Relaxed crystal structures

Ca2MgAs2 (Cmc21), relaxed in r2SCAN+rVV10:
{"group": "Cmc2_1", "cell": {"a": 4.285, "b": 16.199, "c": 7.198}, "sites": [["Ca", "4a", 0, 0.0344, 0], ["Ca", "4a", 0, 0.2011, 0.3356], ["Mg", "4a", 0, 0.402, 0.157], ["As", "4a", 0, 0.1767, 0.7515], ["As", "4a", 0, 0.4384, 0.7916]]}

CaBeZnAs2 (P-3m1), relaxed in r2SCAN+rVV10:
{"group": "P-3m1", "cell": {"a": 4.009, "c": 13.719}, "sites": [["Ca", "2c", 0, 0, 0.2424], ["Be", "2d", "1/3", "2/3", 0.0606], ["Zn", "2d", "1/3", "2/3", 0.5651], ["As", "2d", "1/3", "2/3", 0.8927], ["As", "2d", "1/3", "2/3", 0.3757]]}

Ca3Be4Zn2As6 (P-3m1), relaxed in r2SCAN+rVV10:
{"group": "P-3m1", "cell": {"a": 3.963, "c": 20.489}, "sites": [["Ca", "1a", 0, 0, 0], ["Ca", "2c", 0, 0, 0.3264], ["Be", "2d", "1/3", "2/3", 0.204], ["Be", "2d", "1/3", "2/3", 0.8775], ["Zn", "2d", "1/3", "2/3", 0.5432], ["As", "2d", "1/3", "2/3", 0.0911], ["As", "2d", "1/3", "2/3", 0.7647], ["As", "2d", "1/3", "2/3", 0.4162]]}

Ca3Be4Zn2As6 (C2/m), relaxed in r2SCAN+rVV10:
{"group": "C2/m", "cell": {"a": 6.847, "b": 11.858, "c": 6.843, "beta": 89.67}, "sites": [["Ca", "2a", 0, 0, 0], ["Ca", "4g", 0, 0.336, 0], ["Zn", "4i", 0.3339, 0, 0.6345], ["Be", "8j", 0.3351, 0.3326, 0.6234], ["As", "4i", 0.3161, 0, 0.2679], ["As", "8j", 0.341, 0.325, 0.2775]]}

Ca3Be4Zn2As6 (C2/c), relaxed in r2SCAN+rVV10:
{"group": "C2/c", "cell": {"a": 6.846, "b": 11.853, "c": 13.681, "beta": 89.8}, "sites": [["Ca", "4a", 0, 0, 0], ["Ca", "8f", 0.9916, 0.3321, -0.0005], ["Zn", "8f", 0.335, 0.334, 0.3159], ["Be", "8f", 0.3336, 0.6666, 0.3129], ["Be", "8f", 0.3348, 0.0001, 0.3117], ["As", "8f", 0.3157, 0.3334, 0.1326], ["As", "8f", 0.3411, 0.6586, 0.1397], ["As", "8f", 0.341, 0.0084, 0.1387]]}
